Relaxed surfaces of Pt2In3 (P-3m1)

Miller indices refer to the conventional cell with roughly a = 4.6 Å, c = 5.6 Å. A slab's termination, or an adsorbate's site, needn't be the most stable one. Unless it was free, the lattice is the bulk crystal's, which may come from another functional.

A (0001) slab (6 In and 4 Pt atoms), relaxed in r2SCAN:
10
Lattice="4.5678 0 0 -2.2839 3.9558 0 0 0 23.7886" pbc="T T F"
In 0 2.637 7.189
Pt 2.284 1.319 8.161
In 0 0 9.035
Pt 0 2.637 10.088
In 2.284 1.319 10.991
In 0 2.637 12.798
Pt 2.284 1.319 13.701
In 0 0 14.754
Pt 0 2.637 15.628
In 2.284 1.319 16.599

A (0001) slab with O added as an adsorbate (18 In, 1 O and 12 Pt atoms), relaxed in r2SCAN with the first 15 atoms held:
31
Lattice="0 7.9117 0 -6.8517 3.9558 0 0 0 23.7886" pbc="T T F"
In -4.568 2.637 5.939
In 0 2.637 5.939
In -2.284 6.593 5.939
Pt -2.284 1.319 6.911
Pt -4.568 5.274 6.911
Pt 0 5.274 6.911
In 0 0 7.785
In -2.284 3.956 7.785
In -4.568 7.912 7.785
Pt -4.568 2.637 8.838
Pt 0 2.637 8.838
Pt -2.284 6.593 8.838
In -2.284 1.319 9.741
In -4.568 5.274 9.741
In 0 5.274 9.741
In -6.76 6.646 11.509
In -2.289 6.642 11.551
In -4.528 10.52 11.551
Pt -2.19 1.373 12.449
Pt -4.536 5.291 12.476
Pt -6.822 9.249 12.476
In -2.29 4.003 13.405
In -6.813 11.839 13.405
In -4.56 7.916 13.524
Pt -0.275 2.478 14.225
Pt -4.558 2.714 14.391
Pt -2.213 6.563 14.391
In -4.439 5.346 15.445
In -2.407 9.159 15.378
In -6.726 9.306 15.445
O -5.643 7.291 15.5

A (0001) slab with O added as an adsorbate (18 In, 1 O and 12 Pt atoms), relaxed in r2SCAN with the first 15 atoms held:
31
Lattice="0 7.9117 0 -6.8517 3.9558 0 0 0 23.7886" pbc="T T F"
In -4.568 2.637 5.939
In 0 2.637 5.939
In -2.284 6.593 5.939
Pt -2.284 1.319 6.911
Pt -4.568 5.274 6.911
Pt 0 5.274 6.911
In 0 0 7.785
In -2.284 3.956 7.785
In -4.568 7.912 7.785
Pt -4.568 2.637 8.838
Pt 0 2.637 8.838
Pt -2.284 6.593 8.838
In -2.284 1.319 9.741
In -4.568 5.274 9.741
In 0 5.274 9.741
In -6.84 6.586 11.542
In -2.283 6.61 11.531
In -4.582 10.54 11.531
Pt -2.284 1.325 12.455
Pt -4.562 5.271 12.47
Pt -0.006 5.272 12.455
In -2.31 3.971 13.396
In -6.838 4.01 13.46
In -4.608 7.873 13.46
Pt -2.281 6.629 14.338
Pt -4.597 10.528 14.338
Pt -0.156 2.728 14.396
In -0.033 5.398 15.358
In -2.408 9.197 15.358
In -4.313 5.127 15.46
O -5.987 6.094 16.068

A (0001) slab with CO added as an adsorbate (1 C, 18 In, 1 O and 12 Pt atoms), relaxed in r2SCAN with the first 15 atoms held:
32
Lattice="0 7.9117 0 -6.8517 3.9558 0 0 0 23.7886" pbc="T T F"
In -4.568 2.637 5.939
In 0 2.637 5.939
In -2.284 6.593 5.939
Pt -2.284 1.319 6.911
Pt -4.568 5.274 6.911
Pt 0 5.274 6.911
In 0 0 7.785
In -2.284 3.956 7.785
In -4.568 7.912 7.785
Pt -4.568 2.637 8.838
Pt 0 2.637 8.838
Pt -2.284 6.593 8.838
In -2.284 1.319 9.741
In -4.568 5.274 9.741
In 0 5.274 9.741
In -4.567 2.636 11.516
In 0 2.638 11.519
In -2.285 6.593 11.516
Pt -2.277 1.323 12.491
Pt -4.574 5.278 12.491
Pt 0 5.267 12.491
In 0.001 0.041 13.421
In -2.247 3.935 13.422
In -4.606 7.89 13.423
Pt -4.567 2.637 14.275
Pt -2.284 6.594 14.275
Pt -0.001 2.636 14.435
In -4.244 5.088 15.508
In 0.001 5.651 15.511
In -2.606 9.044 15.505
C -6.85 6.594 16.295
O -6.85 6.594 17.449

A (0001) slab with CO added as an adsorbate (1 C, 18 In, 1 O and 12 Pt atoms), relaxed in r2SCAN with the first 15 atoms held:
32
Lattice="0 7.9117 0 -6.8517 3.9558 0 0 0 23.7886" pbc="T T F"
In -4.568 2.637 5.939
In 0 2.637 5.939
In -2.284 6.593 5.939
Pt -2.284 1.319 6.911
Pt -4.568 5.274 6.911
Pt 0 5.274 6.911
In 0 0 7.785
In -2.284 3.956 7.785
In -4.568 7.912 7.785
Pt -4.568 2.637 8.838
Pt 0 2.637 8.838
Pt -2.284 6.593 8.838
In -2.284 1.319 9.741
In -4.568 5.274 9.741
In 0 5.274 9.741
In -4.568 2.637 11.549
In -0.002 2.64 11.549
In -2.282 6.595 11.549
Pt -4.568 5.278 12.442
Pt -2.284 1.321 12.451
Pt 0 5.277 12.451
In -2.277 3.954 13.495
In -4.568 7.919 13.499
In -0.006 7.91 13.495
Pt -4.568 2.649 14.386
Pt -6.841 6.589 14.386
Pt -2.295 6.589 14.386
In -4.568 5.266 15.343
In -2.283 1.322 15.36
In -0.001 5.278 15.36
C -4.568 6.003 18.037
O -4.568 6.959 18.638

A (0001) slab (18 In and 12 Pt atoms), relaxed in r2SCAN with the first 15 atoms held:
30
Lattice="0 7.9117 0 -6.8517 3.9558 0 0 0 23.7886" pbc="T T F"
In -4.568 2.637 5.939
In 0 2.637 5.939
In -2.284 6.593 5.939
Pt -2.284 1.319 6.911
Pt -4.568 5.274 6.911
Pt 0 5.274 6.911
In 0 0 7.785
In -2.284 3.956 7.785
In -4.568 7.912 7.785
Pt -4.568 2.637 8.838
Pt 0 2.637 8.838
Pt -2.284 6.593 8.838
In -2.284 1.319 9.741
In -4.568 5.274 9.741
In 0 5.274 9.741
In -4.568 2.637 11.549
In -0.001 2.637 11.55
In -2.284 6.592 11.549
Pt -4.568 5.274 12.45
Pt 0 5.275 12.45
Pt -2.285 9.229 12.45
In -0.001 0 13.496
In -2.284 3.955 13.497
In -4.569 7.911 13.498
Pt -4.568 2.637 14.383
Pt 0 2.636 14.384
Pt -2.284 6.592 14.383
In -2.285 1.318 15.358
In -4.569 5.275 15.357
In 0 5.275 15.359
